Relaxed crystal structures

Fe9ZnAl17 (I4mm), relaxed in r2SCAN:
{"group": "I4mm", "cell": {"a": 8.988, "c": 8.475}, "sites": [["Fe", "2a", 0, 0, 0], ["Fe", "8d", 0.3329, 0, 0.0081], ["Fe", "8c", 0.3316, 0.3316, 0.0136], ["Zn", "2a", 0, 0, 0.3523], ["Al", "8d", 0.3328, 0, 0.358], ["Al", "8c", 0.332, 0.332, 0.3538], ["Al", "2a", 0, 0, 0.6603], ["Al", "8d", 0.3357, 0, 0.6633], ["Al", "8c", 0.337, 0.337, 0.6615]]}

ReFe16Al34 (I4/m), relaxed in r2SCAN:
{"group": "I4/m", "cell": {"a": 12.418, "c": 8.446}, "sites": [["Re", "2a", 0, 0, 0], ["Fe", "8h", 0.2379, 0.9408, 0], ["Fe", "8h", 0.2955, 0.177, 0], ["Fe", "8h", 0.4707, 0.8826, 0], ["Fe", "8h", 0.3526, 0.4113, 0], ["Al", "4e", 0, 0, 0.3426], ["Al", "16i", 0.2355, 0.9417, 0.3466], ["Al", "16i", 0.295, 0.1768, 0.347], ["Al", "16i", 0.4707, 0.8826, 0.3465], ["Al", "16i", 0.3494, 0.4095, 0.3455]]}

Fe4Al9 (I4/mmm), relaxed in r2SCAN:
{"group": "I4/mmm", "cell": {"a": 3.011, "c": 37.056}, "sites": [["Fe", "4e", 0, 0, 0.0789], ["Fe", "4e", 0, 0, 0.3067], ["Al", "2a", 0, 0, 0], ["Al", "4e", 0, 0, 0.4557], ["Al", "4e", 0, 0, 0.3856], ["Al", "4e", 0, 0, 0.1583], ["Al", "4e", 0, 0, 0.2283]]}

Fe4CuAl8 (I4/mmm), no spin, relaxed in r2SCAN:
{"group": "I4/mmm", "cell": {"a": 2.956, "c": 36.724}, "sites": [["Fe", "4e", 0, 0, 0.077], ["Fe", "4e", 0, 0, 0.3079], ["Cu", "2a", 0, 0, 0], ["Al", "4e", 0, 0, 0.4596], ["Al", "4e", 0, 0, 0.3888], ["Al", "4e", 0, 0, 0.1567], ["Al", "4e", 0, 0, 0.2273]]}

Fe7CuAl14 (P4/mmm), relaxed in r2SCAN:
{"group": "P4/mmm", "cell": {"a": 2.985, "c": 31.065}, "sites": [["Cu", "1a", 0, 0, 0], ["Fe", "2g", 0, 0, 0.0914], ["Fe", "2h", 0.5, 0.5, 0.2272], ["Fe", "2g", 0, 0, 0.3636], ["Fe", "1d", 0.5, 0.5, 0.5], ["Al", "2h", 0.5, 0.5, 0.0478], ["Al", "2h", 0.5, 0.5, 0.1321], ["Al", "2g", 0, 0, 0.1852], ["Al", "2g", 0, 0, 0.269], ["Al", "2h", 0.5, 0.5, 0.3217], ["Al", "2h", 0.5, 0.5, 0.4054], ["Al", "2g", 0, 0, 0.4582]]}

Fe11CuAl22 (P4/mmm), relaxed in r2SCAN:
{"group": "P4/mmm", "cell": {"a": 2.989, "c": 47.935}, "sites": [["Cu", "1a", 0, 0, 0], ["Fe", "2g", 0, 0, 0.0591], ["Fe", "2h", 0.5, 0.5, 0.1469], ["Fe", "2g", 0, 0, 0.2352], ["Fe", "2h", 0.5, 0.5, 0.3235], ["Fe", "2g", 0, 0, 0.4117], ["Fe", "1d", 0.5, 0.5, 0.5], ["Al", "2h", 0.5, 0.5, 0.0308], ["Al", "2h", 0.5, 0.5, 0.0854], ["Al", "2g", 0, 0, 0.1197], ["Al", "2g", 0, 0, 0.174], ["Al", "2h", 0.5, 0.5, 0.2081], ["Al", "2h", 0.5, 0.5, 0.2623], ["Al", "2g", 0, 0, 0.2963], ["Al", "2g", 0, 0, 0.3506], ["Al", "2h", 0.5, 0.5, 0.3846], ["Al", "2h", 0.5, 0.5, 0.4388], ["Al", "2g", 0, 0, 0.4729]]}

Fe11CuAl22 (P4mm), relaxed in r2SCAN:
{"group": "P4mm", "cell": {"a": 2.994, "c": 47.973}, "sites": [["Fe", "1a", 0, 0, 0], ["Cu", "1a", 0, 0, 0.0593], ["Fe", "1b", 0.5, 0.5, 0.1481], ["Fe", "1a", 0, 0, 0.2362], ["Fe", "1b", 0.5, 0.5, 0.3243], ["Fe", "1a", 0, 0, 0.4124], ["Fe", "1b", 0.5, 0.5, 0.5005], ["Fe", "1a", 0, 0, 0.5885], ["Fe", "1b", 0.5, 0.5, 0.6766], ["Fe", "1a", 0, 0, 0.7647], ["Fe", "1b", 0.5, 0.5, 0.8528], ["Fe", "1a", 0, 0, 0.9403], ["Al", "1b", 0.5, 0.5, 0.0264], ["Al", "1b", 0.5, 0.5, 0.087], ["Al", "1a", 0, 0, 0.1216], ["Al", "1a", 0, 0, 0.1755], ["Al", "1b", 0.5, 0.5, 0.2094], ["Al", "1b", 0.5, 0.5, 0.2636], ["Al", "1a", 0, 0, 0.2975], ["Al", "1a", 0, 0, 0.3516], ["Al", "1b", 0.5, 0.5, 0.3855], ["Al", "1b", 0.5, 0.5, 0.4397], ["Al", "1a", 0, 0, 0.4736], ["Al", "1a", 0, 0, 0.5277], ["Al", "1b", 0.5, 0.5, 0.5617], ["Al", "1b", 0.5, 0.5, 0.6158], ["Al", "1a", 0, 0, 0.6498], ["Al", "1a", 0, 0, 0.7039], ["Al", "1b", 0.5, 0.5, 0.7379], ["Al", "1b", 0.5, 0.5, 0.7921], ["Al", "1a", 0, 0, 0.8261], ["Al", "1a", 0, 0, 0.8803], ["Al", "1b", 0.5, 0.5, 0.9146], ["Al", "1b", 0.5, 0.5, 0.9702]]}
